Relaxed surfaces of RuIr (P4/nmm)

Miller indices refer to the conventional cell with roughly a = 2.7 Å, c = 7.6 Å. A slab's termination, or an adsorbate's site, needn't be the most stable one. Unless it was free, the lattice is the bulk crystal's, which may come from another functional.

A (102) slab (8 Ir and 8 Ru atoms), relaxed in r2SCAN:
16
Lattice="2.6941 0 0 0 9.3486 0 0 0 21.0552" pbc="T T F"
Ir 2.021 1.181 7.27
Ir 0.674 3.529 7.281
Ru 2.021 5.841 7.313
Ru 0.674 8.177 7.299
Ru 2.021 4.329 9.424
Ru 0.674 6.625 9.378
Ir 2.021 8.95 9.414
Ir 0.674 1.988 9.465
Ir 0.674 0.431 11.641
Ru 0.674 5.051 11.631
Ir 2.021 7.393 11.59
Ru 2.021 2.755 11.677
Ru 0.674 3.54 13.742
Ru 2.021 1.204 13.756
Ir 2.021 5.852 13.774
Ir 0.674 8.2 13.785

A (102) slab with N added as an adsorbate (24 Ir, 1 N and 24 Ru atoms), relaxed in r2SCAN with the first 24 atoms held:
49
Lattice="8.0822 0 0 0 9.3486 0 0 0 21.0552" pbc="T T F"
Ir 2.021 1.181 6.02
Ir 4.715 1.181 6.02
Ir 7.409 1.181 6.02
Ir 0.674 3.529 6.031
Ir 3.368 3.529 6.031
Ir 6.062 3.529 6.031
Ru 0.674 8.177 6.049
Ru 3.368 8.177 6.049
Ru 6.062 8.177 6.049
Ru 2.021 5.841 6.063
Ru 4.715 5.841 6.063
Ru 7.409 5.841 6.063
Ru 0.674 6.625 8.128
Ru 3.368 6.625 8.128
Ru 6.062 6.625 8.128
Ir 0.674 1.988 8.215
Ir 3.368 1.988 8.215
Ir 6.062 1.988 8.215
Ru 2.021 4.329 8.174
Ru 4.715 4.329 8.174
Ru 7.409 4.329 8.174
Ir 2.021 8.95 8.164
Ir 4.715 8.95 8.164
Ir 7.409 8.95 8.164
Ru 2.02 2.773 10.348
Ir 2.02 7.406 10.338
Ir 4.714 7.393 10.34
Ir 7.409 7.393 10.34
Ir 0.681 0.449 10.399
Ir 3.36 0.449 10.399
Ir 6.062 0.433 10.392
Ru 4.687 2.757 10.435
Ru 7.436 2.758 10.435
Ru 0.677 5.042 10.399
Ru 3.364 5.042 10.399
Ru 6.062 5.063 10.376
Ru 4.777 1.178 12.49
Ru 7.345 1.178 12.49
Ru 6.061 3.544 12.502
Ru 0.614 3.583 12.549
Ru 3.426 3.582 12.549
Ir 2.02 5.929 12.508
Ir 4.714 5.85 12.529
Ir 7.409 5.85 12.529
Ir 0.662 8.208 12.545
Ir 3.379 8.208 12.545
Ir 6.061 8.203 12.535
Ru 2.02 1.117 12.557
N 2.02 2.726 13.532

A (102) slab with N added as an adsorbate (24 Ir, 1 N and 24 Ru atoms), relaxed in r2SCAN with the first 24 atoms held:
49
Lattice="8.0822 0 0 0 9.3486 0 0 0 21.0552" pbc="T T F"
Ir 2.021 1.181 6.02
Ir 4.715 1.181 6.02
Ir 7.409 1.181 6.02
Ir 0.674 3.529 6.031
Ir 3.368 3.529 6.031
Ir 6.062 3.529 6.031
Ru 0.674 8.177 6.049
Ru 3.368 8.177 6.049
Ru 6.062 8.177 6.049
Ru 2.021 5.841 6.063
Ru 4.715 5.841 6.063
Ru 7.409 5.841 6.063
Ru 0.674 6.625 8.128
Ru 3.368 6.625 8.128
Ru 6.062 6.625 8.128
Ir 0.674 1.988 8.215
Ir 3.368 1.988 8.215
Ir 6.062 1.988 8.215
Ru 2.021 4.329 8.174
Ru 4.715 4.329 8.174
Ru 7.409 4.329 8.174
Ir 2.021 8.95 8.164
Ir 4.715 8.95 8.164
Ir 7.409 8.95 8.164
Ir 0.674 0.432 10.343
Ir 2.009 7.409 10.348
Ir 4.715 7.382 10.322
Ir 7.42 7.409 10.348
Ir 3.348 0.434 10.412
Ir 6.082 0.434 10.412
Ru 2.008 2.747 10.438
Ru 7.421 2.747 10.438
Ru 4.715 2.762 10.421
Ru 3.371 5.048 10.379
Ru 6.058 5.048 10.379
Ru 0.674 5.055 10.397
Ru 4.715 1.204 12.517
Ru 3.366 3.535 12.497
Ru 6.063 3.535 12.497
Ru 0.673 3.61 12.483
Ir 4.715 5.847 12.525
Ir 2.022 5.859 12.532
Ir 7.407 5.859 12.532
Ir 3.418 8.166 12.521
Ir 6.012 8.166 12.521
Ru 2.093 1.243 12.563
Ru 7.336 1.243 12.563
Ir 0.674 8.148 12.602
N 0.674 0.473 13.581

A (102) slab with O added as an adsorbate (24 Ir, 1 O and 24 Ru atoms), relaxed in r2SCAN with the first 24 atoms held:
49
Lattice="8.0822 0 0 0 9.3486 0 0 0 21.0552" pbc="T T F"
Ir 2.021 1.181 6.02
Ir 4.715 1.181 6.02
Ir 7.409 1.181 6.02
Ir 0.674 3.529 6.031
Ir 3.368 3.529 6.031
Ir 6.062 3.529 6.031
Ru 0.674 8.177 6.049
Ru 3.368 8.177 6.049
Ru 6.062 8.177 6.049
Ru 2.021 5.841 6.063
Ru 4.715 5.841 6.063
Ru 7.409 5.841 6.063
Ru 0.674 6.625 8.128
Ru 3.368 6.625 8.128
Ru 6.062 6.625 8.128
Ir 0.674 1.988 8.215
Ir 3.368 1.988 8.215
Ir 6.062 1.988 8.215
Ru 2.021 4.329 8.174
Ru 4.715 4.329 8.174
Ru 7.409 4.329 8.174
Ir 2.021 8.95 8.164
Ir 4.715 8.95 8.164
Ir 7.409 8.95 8.164
Ru 2.021 2.77 10.348
Ir 2.021 7.402 10.329
Ir 4.714 7.391 10.341
Ir 7.411 7.392 10.341
Ir 0.681 0.449 10.401
Ir 3.361 0.449 10.401
Ir 6.062 0.429 10.383
Ru 4.683 2.755 10.441
Ru 7.441 2.755 10.441
Ru 0.679 5.036 10.405
Ru 3.363 5.036 10.405
Ru 6.062 5.064 10.367
Ru 4.77 1.178 12.49
Ru 7.354 1.178 12.49
Ru 6.062 3.543 12.5
Ir 4.709 5.845 12.526
Ir 7.415 5.845 12.526
Ir 2.021 5.918 12.509
Ir 0.661 8.214 12.542
Ir 3.38 8.215 12.542
Ir 6.062 8.192 12.533
Ru 2.021 1.101 12.562
Ru 0.606 3.587 12.552
Ru 3.435 3.587 12.551
O 2.021 2.727 13.643

A (102) slab with O added as an adsorbate (24 Ir, 1 O and 24 Ru atoms), relaxed in r2SCAN with the first 24 atoms held:
49
Lattice="8.0822 0 0 0 9.3486 0 0 0 21.0552" pbc="T T F"
Ir 2.021 1.181 6.02
Ir 4.715 1.181 6.02
Ir 7.409 1.181 6.02
Ir 0.674 3.529 6.031
Ir 3.368 3.529 6.031
Ir 6.062 3.529 6.031
Ru 0.674 8.177 6.049
Ru 3.368 8.177 6.049
Ru 6.062 8.177 6.049
Ru 2.021 5.841 6.063
Ru 4.715 5.841 6.063
Ru 7.409 5.841 6.063
Ru 0.674 6.625 8.128
Ru 3.368 6.625 8.128
Ru 6.062 6.625 8.128
Ir 0.674 1.988 8.215
Ir 3.368 1.988 8.215
Ir 6.062 1.988 8.215
Ru 2.021 4.329 8.174
Ru 4.715 4.329 8.174
Ru 7.409 4.329 8.174
Ir 2.021 8.95 8.164
Ir 4.715 8.95 8.164
Ir 7.409 8.95 8.164
Ru 0.674 5.066 10.34
Ir 2.024 7.403 10.341
Ir 4.715 7.399 10.336
Ir 7.405 7.403 10.341
Ir 0.674 0.434 10.391
Ir 3.365 0.439 10.388
Ir 6.064 0.439 10.388
Ru 2.017 2.762 10.42
Ru 4.715 2.754 10.431
Ru 7.412 2.762 10.42
Ru 3.356 5.059 10.385
Ru 6.073 5.059 10.385
Ru 4.715 1.204 12.493
Ru 3.41 3.566 12.487
Ru 6.019 3.566 12.487
Ir 2.016 5.835 12.516
Ir 7.413 5.835 12.516
Ir 4.715 5.862 12.522
Ir 0.674 8.149 12.526
Ir 3.359 8.216 12.529
Ir 6.071 8.216 12.529
Ru 2.031 1.192 12.594
Ru 7.398 1.192 12.594
Ru 0.674 3.556 12.591
O 0.674 2.004 13.824
